Relaxed structures from a DFT study of these cases:
- the reaction SiMe2(NMe2)2 → SiMe2(NMe2)* + NMe2* (with further changes of bonds; SiMe2(NMe2)2 = bis(dimethylamino)dimethylsilane) on Cu2O(100) with 5.6 bridging OH per nm² (a model of copper's native oxide)
- the reaction O-H* + SiMe2(NMe2)2 → O-SiMe2(NMe2)* + HNMe2 (SiMe2(NMe2)2 = bis(dimethylamino)dimethylsilane) on Cu2O(100) with 5.6 bridging OH per nm² (a model of copper's native oxide)
- bis(dimethylamino)dimethylsilane adsorbed on Cu2O(100) with 5.6 bridging OH per nm² (a model of copper's native oxide)

They can include metastable forms and reference structures, such as a clean host or a free molecule. Learned potentials proposed many of the starting structures, and made any amorphous part.

A slab (C6Cu64H34N2O40Si), relaxed in r2SCAN+rVV10 with the first 56 atoms held:
147
Lattice="11.9648 0 0 0 11.9648 0 0 0 30" pbc="T T F"
H 2.984 0.804 6.008
H 8.967 0.816 6.012
H 5.975 3.802 6.002
H 11.955 3.81 6.005
H 2.991 6.791 6.003
H 8.97 6.787 6
H -0.001 9.783 6.015
H 5.982 9.79 6.003
O 5.976 2.989 6.521
O 11.957 2.994 6.521
O 2.989 5.976 6.522
O 8.971 5.975 6.521
O 5.98 8.975 6.521
O 11.962 8.967 6.53
O 2.984 11.954 6.526
O 8.966 11.963 6.525
Cu 1.565 0.014 7.71
Cu 4.402 0.014 7.711
Cu 7.549 0.019 7.712
Cu 10.384 0.017 7.71
Cu 1.411 3.013 7.706
Cu 4.558 3.011 7.706
Cu 7.394 3.013 7.707
Cu 10.54 3.014 7.707
Cu 1.57 6.001 7.706
Cu 4.406 5.999 7.708
Cu 7.552 5.999 7.706
Cu 10.388 6.001 7.708
Cu 1.416 8.988 7.714
Cu 4.563 8.997 7.706
Cu 7.397 8.995 7.708
Cu 10.542 8.988 7.713
O 5.975 0.001 8.656
O 2.984 2.988 8.651
O 8.967 2.99 8.653
O 5.98 5.982 8.652
O 11.962 5.983 8.652
O 2.992 8.972 8.655
O 8.968 8.971 8.656
O 11.957 11.963 8.655
Cu 2.983 1.487 9.714
Cu 5.978 1.505 9.71
Cu 8.969 1.488 9.714
Cu 11.958 1.503 9.708
Cu 2.985 4.491 9.708
Cu 5.98 4.481 9.716
Cu 8.97 4.493 9.71
Cu 11.96 4.482 9.714
Cu 2.989 7.469 9.715
Cu 5.978 7.486 9.708
Cu 8.969 7.469 9.718
Cu 11.961 7.485 9.71
Cu 2.986 10.476 9.71
Cu 5.977 10.464 9.718
Cu 8.969 10.476 9.71
Cu 11.958 10.46 9.715
O 8.975 -0.001 10.791
O 0.007 2.989 10.79
O 5.96 2.989 10.79
O 2.979 5.977 10.79
O 8.991 5.978 10.791
O 5.97 8.969 10.789
O 11.961 8.971 10.794
O 2.988 11.962 10.792
Cu 7.462 2.98 11.845
Cu 10.469 0.002 11.864
Cu 1.493 2.992 11.876
Cu 4.481 2.986 11.88
Cu 10.48 2.985 11.865
Cu 1.496 5.982 11.876
Cu 4.473 5.961 11.86
Cu 7.495 5.966 11.858
Cu 10.494 5.986 11.851
Cu 1.487 8.965 11.872
Cu 4.484 8.957 11.869
Cu 7.469 8.983 11.852
Cu 10.472 8.996 11.875
Cu 4.481 11.941 11.864
Cu 1.504 11.963 11.876
Cu 7.486 11.952 11.871
O 0.002 0.005 12.934
O 8.962 2.978 12.905
O 5.984 5.933 12.906
O 0.005 5.988 12.945
O 2.989 8.962 12.936
O 8.96 9.036 12.922
O 5.982 11.927 12.928
O 2.988 2.994 12.952
Cu 9.074 7.438 13.821
Cu 6.004 7.518 13.83
Cu 3.029 1.412 13.883
Cu 9.008 1.432 13.884
Cu 5.997 1.541 13.86
Cu 0.03 1.576 13.884
Cu 0.016 4.409 13.889
Cu 6.026 4.369 13.865
Cu 9.085 4.539 13.857
Cu 2.978 4.567 13.902
Cu 2.979 7.391 13.89
Cu 0.012 7.57 13.887
Cu 0.028 10.399 13.887
Cu 6.041 10.369 13.897
Cu 3.022 10.536 13.879
Cu 8.998 10.617 13.863
O 9.338 5.998 14.926
O 5.987 8.922 15.019
O 9.03 0.043 15.103
O 0.022 2.986 15.08
O 6.055 2.951 15.058
O 2.918 5.983 15.089
O 0.03 8.99 15.084
O 3.041 11.955 15.069
H 9.891 0.05 15.542
H 6.931 2.918 15.466
H 3.885 11.95 15.538
H 0.857 2.991 15.566
H 3.708 5.997 15.643
H 6.745 8.823 15.641
H 0.876 8.985 15.551
H 8.845 6.026 15.781
H 9.304 9.711 16.205
H 5.689 6.381 16.273
H 9.678 8.013 16.449
H 8.547 3.899 16.858
H 6.883 4.507 16.927
C 9.217 8.882 16.915
H 7.309 10.681 17.032
N 7.807 8.646 17.214
C 5.584 6.721 17.311
H 4.929 7.595 17.297
C 7.845 4.515 17.436
H 10.405 5.338 17.529
N 8.371 5.875 17.537
H 9.798 9.156 17.811
C 7.189 9.863 17.75
H 5.106 5.933 17.897
H 6.119 9.712 17.909
Si 7.269 7.162 17.972
C 9.688 5.851 18.178
H 7.725 4.041 18.421
H 10.058 6.86 18.353
H 7.643 10.176 18.702
H 9.654 5.325 19.141
C 7.21 7.367 19.831
H 6.472 8.112 20.135
H 8.176 7.679 20.233
H 6.941 6.423 20.313

A slab (C6Cu64H34N2O40Si), relaxed in r2SCAN+rVV10 with the first 56 atoms held:
147
Lattice="11.9648 0 0 0 11.9648 0 0 0 30" pbc="T T F"
H 2.984 0.804 6.008
H 8.967 0.816 6.012
H 5.975 3.802 6.002
H 11.955 3.81 6.005
H 2.991 6.791 6.003
H 8.97 6.787 6
H -0.001 9.783 6.015
H 5.982 9.79 6.003
O 5.976 2.989 6.521
O 11.957 2.994 6.521
O 2.989 5.976 6.522
O 8.971 5.975 6.521
O 5.98 8.975 6.521
O 11.962 8.967 6.53
O 2.984 11.954 6.526
O 8.966 11.963 6.525
Cu 1.565 0.014 7.71
Cu 4.402 0.014 7.711
Cu 7.549 0.019 7.712
Cu 10.384 0.017 7.71
Cu 1.411 3.013 7.706
Cu 4.558 3.011 7.706
Cu 7.394 3.013 7.707
Cu 10.54 3.014 7.707
Cu 1.57 6.001 7.706
Cu 4.406 5.999 7.708
Cu 7.552 5.999 7.706
Cu 10.388 6.001 7.708
Cu 1.416 8.988 7.714
Cu 4.563 8.997 7.706
Cu 7.397 8.995 7.708
Cu 10.542 8.988 7.713
O 5.975 0.001 8.656
O 2.984 2.988 8.651
O 8.967 2.99 8.653
O 5.98 5.982 8.652
O 11.962 5.983 8.652
O 2.992 8.972 8.655
O 8.968 8.971 8.656
O 11.957 11.963 8.655
Cu 2.983 1.487 9.714
Cu 5.978 1.505 9.71
Cu 8.969 1.488 9.714
Cu 11.958 1.503 9.708
Cu 2.985 4.491 9.708
Cu 5.98 4.481 9.716
Cu 8.97 4.493 9.71
Cu 11.96 4.482 9.714
Cu 2.989 7.469 9.715
Cu 5.978 7.486 9.708
Cu 8.969 7.469 9.718
Cu 11.961 7.485 9.71
Cu 2.986 10.476 9.71
Cu 5.977 10.464 9.718
Cu 8.969 10.476 9.71
Cu 11.958 10.46 9.715
O 0.002 2.99 10.788
O 6.006 2.99 10.788
O 2.972 5.976 10.786
O 8.946 5.977 10.795
O 5.983 8.97 10.79
O 11.958 8.971 10.794
O 2.981 11.962 10.79
O 8.976 11.962 10.791
Cu 1.467 5.986 11.843
Cu 10.469 0 11.865
Cu 1.502 2.966 11.852
Cu 4.519 2.971 11.862
Cu 7.499 2.989 11.862
Cu 10.487 2.994 11.875
Cu 4.457 5.98 11.87
Cu 7.455 5.981 11.875
Cu 10.44 5.98 11.866
Cu 1.486 8.987 11.869
Cu 4.498 8.977 11.871
Cu 7.474 8.961 11.864
Cu 10.466 8.963 11.867
Cu 4.478 11.947 11.857
Cu 7.485 11.948 11.865
Cu 1.499 11.959 11.877
O 0 0.004 12.938
O 3.012 2.938 12.904
O 8.99 2.992 12.939
O 5.952 5.982 12.937
O 11.943 5.99 12.922
O 2.994 9.008 12.922
O 8.97 8.958 12.935
O 5.979 11.932 12.919
Cu 2.907 4.512 13.835
Cu 2.919 7.402 13.814
Cu 3.029 1.398 13.893
Cu 9.003 1.412 13.875
Cu 6.057 1.541 13.858
Cu 0.014 1.579 13.882
Cu 0.016 4.417 13.873
Cu 6.05 4.391 13.852
Cu 8.981 4.567 13.887
Cu 8.97 7.385 13.886
Cu 6.025 7.558 13.881
Cu 11.915 7.558 13.883
Cu 6.041 10.372 13.885
Cu 11.904 10.395 13.881
Cu 8.993 10.538 13.872
Cu 3.017 10.578 13.873
O 2.717 5.962 14.923
O 6.106 2.964 15.035
O 3.017 0.002 15.101
O 0.007 2.999 15.067
O 8.937 5.975 15.088
O 6.085 8.967 15.089
O 11.789 8.98 15.064
O 8.978 11.957 15.061
H 6.956 2.965 15.494
H 6.95 8.963 15.521
H 0.842 3.003 15.553
H 9.754 5.979 15.604
H 3.853 11.956 15.585
H 9.799 11.952 15.57
H 3.291 5.936 15.747
H 0.578 8.998 15.666
H 3.811 9.163 16.203
H 5.885 5.586 16.264
H 2.313 8.24 16.28
H 4.321 3.746 16.493
C 2.947 8.93 16.846
H 1.093 6.242 16.931
H 5.543 7.133 17.05
H 2.395 9.866 17.013
C 5.451 6.052 17.158
N 4.041 5.683 17.281
H 2.819 3.974 17.407
C 3.88 4.23 17.37
H 6.049 5.726 18.023
C 1.286 6.234 18.008
N 3.357 8.32 18.095
H 4.368 3.811 18.263
H 5.204 9.346 18.252
H 1.015 5.244 18.383
Si 3.064 6.656 18.385
H 0.62 6.957 18.486
C 4.288 9.148 18.83
H 3.837 10.12 19.069
H 4.574 8.674 19.768
C 3.501 6.255 20.155
H 3.239 5.216 20.371
H 4.567 6.369 20.359
H 2.954 6.885 20.859

A slab (C6Cu64H34N2O40Si), relaxed in r2SCAN+rVV10 with the first 56 atoms held:
147
Lattice="11.9648 0 0 0 11.9648 0 0 0 30" pbc="T T F"
H 2.984 0.804 6.008
H 8.967 0.816 6.012
H 5.975 3.802 6.002
H 11.955 3.81 6.005
H 2.991 6.791 6.003
H 8.97 6.787 6
H -0.001 9.783 6.015
H 5.982 9.79 6.003
O 5.976 2.989 6.521
O 11.957 2.994 6.521
O 2.989 5.976 6.522
O 8.971 5.975 6.521
O 5.98 8.975 6.521
O 11.962 8.967 6.53
O 2.984 11.954 6.526
O 8.966 11.963 6.525
Cu 1.565 0.014 7.71
Cu 4.402 0.014 7.711
Cu 7.549 0.019 7.712
Cu 10.384 0.017 7.71
Cu 1.411 3.013 7.706
Cu 4.558 3.011 7.706
Cu 7.394 3.013 7.707
Cu 10.54 3.014 7.707
Cu 1.57 6.001 7.706
Cu 4.406 5.999 7.708
Cu 7.552 5.999 7.706
Cu 10.388 6.001 7.708
Cu 1.416 8.988 7.714
Cu 4.563 8.997 7.706
Cu 7.397 8.995 7.708
Cu 10.542 8.988 7.713
O 5.975 0.001 8.656
O 2.984 2.988 8.651
O 8.967 2.99 8.653
O 5.98 5.982 8.652
O 11.962 5.983 8.652
O 2.992 8.972 8.655
O 8.968 8.971 8.656
O 11.957 11.963 8.655
Cu 2.983 1.487 9.714
Cu 5.978 1.505 9.71
Cu 8.969 1.488 9.714
Cu 11.958 1.503 9.708
Cu 2.985 4.491 9.708
Cu 5.98 4.481 9.716
Cu 8.97 4.493 9.71
Cu 11.96 4.482 9.714
Cu 2.989 7.469 9.715
Cu 5.978 7.486 9.708
Cu 8.969 7.469 9.718
Cu 11.961 7.485 9.71
Cu 2.986 10.476 9.71
Cu 5.977 10.464 9.718
Cu 8.969 10.476 9.71
Cu 11.958 10.46 9.715
O 8.983 -0.001 10.789
O 5.963 2.989 10.792
O 11.942 2.989 10.788
O 3.023 5.977 10.788
O 8.981 5.979 10.793
O 0.004 8.971 10.793
O 5.98 8.968 10.788
O 2.962 11.961 10.792
Cu 10.491 5.991 11.844
Cu 7.48 8.963 11.849
Cu 7.479 11.955 11.844
Cu 10.465 0.005 11.874
Cu 1.47 2.982 11.86
Cu 4.463 2.973 11.855
Cu 7.449 3.008 11.872
Cu 10.455 3.008 11.872
Cu 1.533 5.983 11.859
Cu 4.511 5.953 11.871
Cu 7.504 5.954 11.886
Cu 1.499 8.969 11.865
Cu 4.499 8.959 11.876
Cu 10.482 8.989 11.874
Cu 4.463 11.936 11.853
Cu 1.479 11.963 11.882
O 2.967 2.977 12.924
O 8.95 3.059 12.929
O 6.006 5.916 12.948
O 0.029 5.999 12.908
O 2.999 8.961 12.933
O 8.972 8.993 12.922
O 5.975 11.906 12.899
O 11.949 0.002 12.954
Cu 5.909 1.518 13.838
Cu 6.06 10.328 13.84
Cu 2.992 1.398 13.869
Cu 8.977 1.477 13.855
Cu 0.008 1.585 13.886
Cu 0.047 4.427 13.86
Cu 5.903 4.355 13.909
Cu 3.01 4.552 13.872
Cu 9.117 4.624 13.873
Cu 3.026 7.386 13.876
Cu 9.108 7.436 13.874
Cu 6.031 7.498 13.871
Cu 0.061 7.567 13.866
Cu 0.03 10.393 13.897
Cu 2.998 10.534 13.879
Cu 8.959 10.558 13.882
O 9.063 0.042 14.99
O 5.719 2.91 15.024
O 0.02 3.019 15.058
O 3.023 5.969 15.067
O 9.228 6.036 15.071
O 6.102 8.919 15.054
O 0.047 8.966 15.075
O 2.986 11.949 15.069
H 3.865 5.964 15.541
H 10.113 6.052 15.459
H 6.982 8.889 15.453
H 3.823 11.956 15.549
H 0.843 3.007 15.563
H 0.877 8.974 15.567
H 8.373 0.11 15.695
H 6.351 2.855 15.779
H 5.826 11.112 16.425
H 9.96 2.107 16.545
H 5.584 0.894 16.631
H 8.66 4.068 16.632
H 7.111 4.892 16.605
C 6.009 0 17.091
H 7.905 10.092 17.066
C 7.755 4.244 17.209
N 7.446 0.17 17.281
N 7.068 2.982 17.494
H 5.14 3.821 17.543
C 9.814 1.894 17.606
H 10.406 1.003 17.83
C 8.045 10.901 17.791
H 9.12 11.024 17.93
H 5.478 11.762 18.036
Si 8.035 1.637 18.059
H 8.019 4.795 18.125
H 10.239 2.722 18.179
C 5.806 3.241 18.19
H 5.297 2.309 18.437
H 7.598 10.58 18.743
H 5.959 3.805 19.121
C 7.859 1.46 19.916
H 6.84 1.202 20.216
H 8.521 0.68 20.299
H 8.125 2.391 20.422

A slab (C6Cu64H34N2O40Si), relaxed in r2SCAN+rVV10 with the first 56 atoms held:
147
Lattice="11.9648 0 0 0 11.9648 0 0 0 30" pbc="T T F"
H 2.984 0.804 6.008
H 8.967 0.816 6.012
H 5.975 3.802 6.002
H 11.955 3.81 6.005
H 2.991 6.791 6.003
H 8.97 6.787 6
H -0.001 9.783 6.015
H 5.982 9.79 6.003
O 5.976 2.989 6.521
O 11.957 2.994 6.521
O 2.989 5.976 6.522
O 8.971 5.975 6.521
O 5.98 8.975 6.521
O 11.962 8.967 6.53
O 2.984 11.954 6.526
O 8.966 11.963 6.525
Cu 1.565 0.014 7.71
Cu 4.402 0.014 7.711
Cu 7.549 0.019 7.712
Cu 10.384 0.017 7.71
Cu 1.411 3.013 7.706
Cu 4.558 3.011 7.706
Cu 7.394 3.013 7.707
Cu 10.54 3.014 7.707
Cu 1.57 6.001 7.706
Cu 4.406 5.999 7.708
Cu 7.552 5.999 7.706
Cu 10.388 6.001 7.708
Cu 1.416 8.988 7.714
Cu 4.563 8.997 7.706
Cu 7.397 8.995 7.708
Cu 10.542 8.988 7.713
O 5.975 0.001 8.656
O 2.984 2.988 8.651
O 8.967 2.99 8.653
O 5.98 5.982 8.652
O 11.962 5.983 8.652
O 2.992 8.972 8.655
O 8.968 8.971 8.656
O 11.957 11.963 8.655
Cu 2.983 1.487 9.714
Cu 5.978 1.505 9.71
Cu 8.969 1.488 9.714
Cu 11.958 1.503 9.708
Cu 2.985 4.491 9.708
Cu 5.98 4.481 9.716
Cu 8.97 4.493 9.71
Cu 11.96 4.482 9.714
Cu 2.989 7.469 9.715
Cu 5.978 7.486 9.708
Cu 8.969 7.469 9.718
Cu 11.961 7.485 9.71
Cu 2.986 10.476 9.71
Cu 5.977 10.464 9.718
Cu 8.969 10.476 9.71
Cu 11.958 10.46 9.715
O 5.917 2.99 10.792
O 11.956 2.99 10.785
O 3.016 5.976 10.787
O 8.986 5.977 10.792
O 5.985 8.971 10.794
O 11.959 8.972 10.795
O 3.031 11.963 10.787
O 8.95 11.96 10.79
Cu 7.422 2.973 11.841
Cu 10.426 2.978 11.805
Cu 1.538 11.941 11.848
Cu 10.463 11.928 11.835
Cu 1.466 2.998 11.881
Cu 4.444 2.986 11.894
Cu 1.534 6.019 11.868
Cu 4.506 5.969 11.863
Cu 7.499 5.962 11.872
Cu 10.493 6.019 11.852
Cu 7.476 8.944 11.872
Cu 1.494 8.973 11.863
Cu 4.5 8.972 11.878
Cu 10.473 8.957 11.881
Cu 4.502 11.963 11.887
Cu 7.475 11.957 11.889
O 8.932 2.948 12.877
O 5.999 5.963 12.935
O 0.035 6.091 12.914
O 8.971 8.928 12.947
O 2.993 8.977 12.933
O 0.021 11.905 12.873
O 2.947 2.988 12.967
O 5.987 11.963 12.972
Cu 8.999 1.375 13.837
Cu 11.85 1.513 13.796
Cu 8.992 4.537 13.813
Cu 11.83 4.477 13.769
Cu 2.992 1.414 13.909
Cu 6.036 1.573 13.916
Cu 6.041 4.394 13.894
Cu 3.071 4.562 13.9
Cu 3.093 7.406 13.88
Cu 9.061 7.367 13.915
Cu 6.035 7.539 13.878
Cu 0.009 7.661 13.874
Cu 0.033 10.39 13.895
Cu 6.039 10.378 13.895
Cu 3.017 10.548 13.885
Cu 8.992 10.514 13.871
O 11.553 2.997 14.805
O 9.03 5.92 15.043
O 6.041 2.991 15.102
O 3.159 5.992 15.073
O 0.023 9.029 15.141
O 6.056 8.951 15.074
O 9.045 11.936 15.056
O 3.01 11.954 15.09
H 4.028 5.989 15.496
H 6.899 8.946 15.545
H 9.924 11.915 15.459
H 6.869 2.999 15.599
H 9.827 5.799 15.603
H 0.877 9.03 15.593
H 3.854 11.954 15.56
H 11.834 3.013 15.753
H 0.497 6.627 16.011
H 9.087 3.168 16.24
H 0.935 4.953 16.298
C 0.48 5.827 16.761
H 0.116 0.858 16.892
H 10.388 1.374 16.995
H 10.519 7.586 17.005
H 8.27 4.369 17.242
N 11.07 5.563 17.168
C 8.958 3.52 17.271
C 11.362 1.446 17.477
H 1.904 2.453 17.483
N 11.799 2.841 17.534
H 1.118 6.154 17.598
C 10.457 6.769 17.731
H 8.505 2.723 17.864
Si 10.609 4.063 17.941
H 9.4 6.596 17.949
C 1.164 2.927 18.138
H 1.462 3.964 18.283
H 11.292 0.991 18.476
H 10.954 7.096 18.656
H 1.197 2.422 19.113
C 10.52 4.287 19.797
H 9.738 4.993 20.085
H 11.463 4.657 20.205
H 10.297 3.335 20.287

A slab (C6Cu64H34N2O40Si), relaxed in r2SCAN+rVV10 with the first 56 atoms held:
147
Lattice="11.9648 0 0 0 11.9648 0 0 0 30" pbc="T T F"
H 2.984 0.804 6.008
H 8.967 0.816 6.012
H 5.975 3.802 6.002
H 11.955 3.81 6.005
H 2.991 6.791 6.003
H 8.97 6.787 6
H -0.001 9.783 6.015
H 5.982 9.79 6.003
O 5.976 2.989 6.521
O 11.957 2.994 6.521
O 2.989 5.976 6.522
O 8.971 5.975 6.521
O 5.98 8.975 6.521
O 11.962 8.967 6.53
O 2.984 11.954 6.526
O 8.966 11.963 6.525
Cu 1.565 0.014 7.71
Cu 4.402 0.014 7.711
Cu 7.549 0.019 7.712
Cu 10.384 0.017 7.71
Cu 1.411 3.013 7.706
Cu 4.558 3.011 7.706
Cu 7.394 3.013 7.707
Cu 10.54 3.014 7.707
Cu 1.57 6.001 7.706
Cu 4.406 5.999 7.708
Cu 7.552 5.999 7.706
Cu 10.388 6.001 7.708
Cu 1.416 8.988 7.714
Cu 4.563 8.997 7.706
Cu 7.397 8.995 7.708
Cu 10.542 8.988 7.713
O 5.975 0.001 8.656
O 2.984 2.988 8.651
O 8.967 2.99 8.653
O 5.98 5.982 8.652
O 11.962 5.983 8.652
O 2.992 8.972 8.655
O 8.968 8.971 8.656
O 11.957 11.963 8.655
Cu 2.983 1.487 9.714
Cu 5.978 1.505 9.71
Cu 8.969 1.488 9.714
Cu 11.958 1.503 9.708
Cu 2.985 4.491 9.708
Cu 5.98 4.481 9.716
Cu 8.97 4.493 9.71
Cu 11.96 4.482 9.714
Cu 2.989 7.469 9.715
Cu 5.978 7.486 9.708
Cu 8.969 7.469 9.718
Cu 11.961 7.485 9.71
Cu 2.986 10.476 9.71
Cu 5.977 10.464 9.718
Cu 8.969 10.476 9.71
Cu 11.958 10.46 9.715
O 5.963 2.99 10.79
O 11.905 2.99 10.787
O 2.997 5.978 10.789
O 8.989 5.977 10.791
O 0.005 8.97 10.794
O 5.976 8.971 10.791
O 3.021 11.961 10.793
O 8.978 11.962 10.788
Cu 1.443 2.986 11.841
Cu 4.44 2.988 11.822
Cu 10.48 11.957 11.848
Cu 7.436 2.994 11.887
Cu 10.421 2.992 11.879
Cu 1.509 5.974 11.868
Cu 4.494 6.007 11.858
Cu 7.507 5.987 11.874
Cu 10.482 5.973 11.864
Cu 1.502 8.971 11.864
Cu 4.497 8.971 11.881
Cu 7.47 8.956 11.86
Cu 10.478 8.953 11.867
Cu 4.513 11.94 11.875
Cu 1.525 11.96 11.861
Cu 7.505 11.95 11.884
O 2.945 2.99 12.892
O 0.012 5.974 12.936
O 6.002 6.03 12.919
O 8.97 8.933 12.92
O 2.997 8.973 12.941
O 0.016 11.955 12.911
O 8.926 2.997 12.956
O 6.014 11.922 12.95
Cu 9.074 1.393 13.842
Cu 5.793 4.447 13.819
Cu 2.978 1.418 13.853
Cu 5.825 1.542 13.854
Cu 0.029 1.564 13.862
Cu 0.025 4.393 13.875
Cu 2.967 4.561 13.856
Cu 9.079 4.573 13.887
Cu 2.968 7.394 13.878
Cu 9.069 7.378 13.89
Cu 0.05 7.553 13.873
Cu 6.028 7.573 13.907
Cu 0.043 10.382 13.861
Cu 6.027 10.362 13.915
Cu 2.999 10.55 13.881
Cu 9.082 10.503 13.86
O 5.5 3.003 14.899
O 9.15 11.932 15.024
O 2.961 0.009 15.06
O 0.019 2.973 15.064
O 2.912 5.973 15.061
O 9.165 5.978 15.097
O 0.042 8.972 15.061
O 6.033 8.963 15.126
H 10.046 5.987 15.494
H 10.002 11.941 15.479
H 3.788 0.025 15.56
H 0.85 2.972 15.556
H 3.72 5.976 15.589
H 0.87 8.978 15.558
H 6.875 8.963 15.599
H 5.909 3.103 15.804
H 8.707 2.574 16.072
H 7.008 0.792 16.211
H 5.793 5.482 16.423
H 7.496 5.181 16.724
H 5.461 0.272 16.917
C 6.55 0.333 17.089
C 8.937 2.826 17.113
H 9.357 3.834 17.11
H 6.928 11.27 17.148
H 4.109 3.896 17.214
C 6.502 5.078 17.16
H 9.722 2.143 17.446
N 6.188 3.679 17.438
C 4.831 3.537 17.958
H 6.436 5.708 18.059
H 4.616 2.486 18.156
Si 7.435 2.689 18.2
N 6.86 1.074 18.294
H 4.676 4.107 18.885
H 5.221 0.381 19.449
C 6.32 0.451 19.482
H 6.705 11.394 19.589
C 7.795 3.312 19.923
H 8.206 4.323 19.86
H 6.595 1.008 20.376
H 8.531 2.691 20.438
H 6.901 3.363 20.547

A slab (C6Cu64H34N2O40Si), relaxed in r2SCAN+rVV10 with the first 56 atoms held:
147
Lattice="11.9648 0 0 0 11.9648 0 0 0 30" pbc="T T F"
H 2.984 0.804 6.008
H 8.967 0.816 6.012
H 5.975 3.802 6.002
H 11.955 3.81 6.005
H 2.991 6.791 6.003
H 8.97 6.787 6
H -0.001 9.783 6.015
H 5.982 9.79 6.003
O 5.976 2.989 6.521
O 11.957 2.994 6.521
O 2.989 5.976 6.522
O 8.971 5.975 6.521
O 5.98 8.975 6.521
O 11.962 8.967 6.53
O 2.984 11.954 6.526
O 8.966 11.963 6.525
Cu 1.565 0.014 7.71
Cu 4.402 0.014 7.711
Cu 7.549 0.019 7.712
Cu 10.384 0.017 7.71
Cu 1.411 3.013 7.706
Cu 4.558 3.011 7.706
Cu 7.394 3.013 7.707
Cu 10.54 3.014 7.707
Cu 1.57 6.001 7.706
Cu 4.406 5.999 7.708
Cu 7.552 5.999 7.706
Cu 10.388 6.001 7.708
Cu 1.416 8.988 7.714
Cu 4.563 8.997 7.706
Cu 7.397 8.995 7.708
Cu 10.542 8.988 7.713
O 5.975 0.001 8.656
O 2.984 2.988 8.651
O 8.967 2.99 8.653
O 5.98 5.982 8.652
O 11.962 5.983 8.652
O 2.992 8.972 8.655
O 8.968 8.971 8.656
O 11.957 11.963 8.655
Cu 2.983 1.487 9.714
Cu 5.978 1.505 9.71
Cu 8.969 1.488 9.714
Cu 11.958 1.503 9.708
Cu 2.985 4.491 9.708
Cu 5.98 4.481 9.716
Cu 8.97 4.493 9.71
Cu 11.96 4.482 9.714
Cu 2.989 7.469 9.715
Cu 5.978 7.486 9.708
Cu 8.969 7.469 9.718
Cu 11.961 7.485 9.71
Cu 2.986 10.476 9.71
Cu 5.977 10.464 9.718
Cu 8.969 10.476 9.71
Cu 11.958 10.46 9.715
O 5.99 2.991 10.79
O 11.959 2.989 10.789
O 2.976 5.978 10.785
O 8.954 5.978 10.796
O 6.012 8.97 10.787
O 11.955 8.969 10.793
O 2.984 11.963 10.792
O 8.968 11.962 10.791
Cu 1.468 5.974 11.837
Cu 1.494 9.009 11.85
Cu 4.481 0.004 11.862
Cu 1.488 2.956 11.863
Cu 4.503 2.963 11.869
Cu 7.48 2.992 11.868
Cu 10.472 2.989 11.869
Cu 4.472 5.975 11.854
Cu 7.466 5.972 11.877
Cu 10.448 5.975 11.867
Cu 4.522 9.007 11.856
Cu 7.493 8.958 11.875
Cu 10.478 8.955 11.887
Cu 10.461 11.947 11.863
Cu 1.497 11.956 11.871
Cu 7.483 11.963 11.872
O 5.979 0.002 12.929
O 2.996 2.921 12.916
O 8.976 2.991 12.937
O 5.96 5.971 12.933
O 11.951 5.967 12.925
O 3.011 9.08 12.891
O 11.959 11.933 12.929
O 8.982 8.949 12.955
Cu 2.956 4.536 13.785
Cu 2.955 7.492 13.798
Cu 3.014 1.383 13.912
Cu 9 1.41 13.872
Cu 11.936 1.541 13.873
Cu 6.029 1.568 13.884
Cu 6.017 4.385 13.863
Cu 11.949 4.381 13.859
Cu 8.99 4.562 13.891
Cu 8.992 7.376 13.902
Cu 0.042 7.546 13.871
Cu 6.006 7.561 13.856
Cu 0.028 10.366 13.886
Cu 6.025 10.395 13.876
Cu 9.001 10.532 13.884
Cu 3.026 10.597 13.917
O 2.799 6.015 14.843
O 6.076 2.98 15.08
O 11.863 2.961 15.051
O 8.972 5.965 15.101
O 0.058 8.954 15.081
O 6.038 8.974 15.06
O 8.987 11.957 15.062
O 2.997 0.008 15.151
H 6.948 2.98 15.498
H 0.913 8.957 15.531
H 6.883 8.969 15.528
H 3.827 0.017 15.644
H 0.674 2.944 15.625
H 9.799 5.962 15.599
H 9.811 11.962 15.567
H 3.327 6.032 15.7
H 2.615 3.602 16.153
H 0.944 5.309 16.287
H 5.846 6.393 16.253
H 4.269 8.174 16.744
H 5.533 4.76 16.842
H 4.006 3.014 17.026
H 0.27 6.785 16.963
C 5.416 5.817 17.083
C 3.003 3.425 17.164
C 0.507 5.734 17.191
N 4.002 6.15 17.248
H 11.524 5.214 17.399
C 3.823 7.571 17.543
H 2.388 2.661 17.647
H 2.758 7.803 17.607
H 6.004 6.044 17.985
Si 3.006 5.005 18.155
N 1.416 5.626 18.317
H 4.299 7.865 18.491
H 0.774 7.385 19.305
C 0.916 6.309 19.49
H 4.714 4.238 19.744
C 3.742 4.727 19.848
H 11.907 5.902 19.792
H 1.599 6.198 20.331
H 3.906 5.66 20.392
H 3.114 4.082 20.465
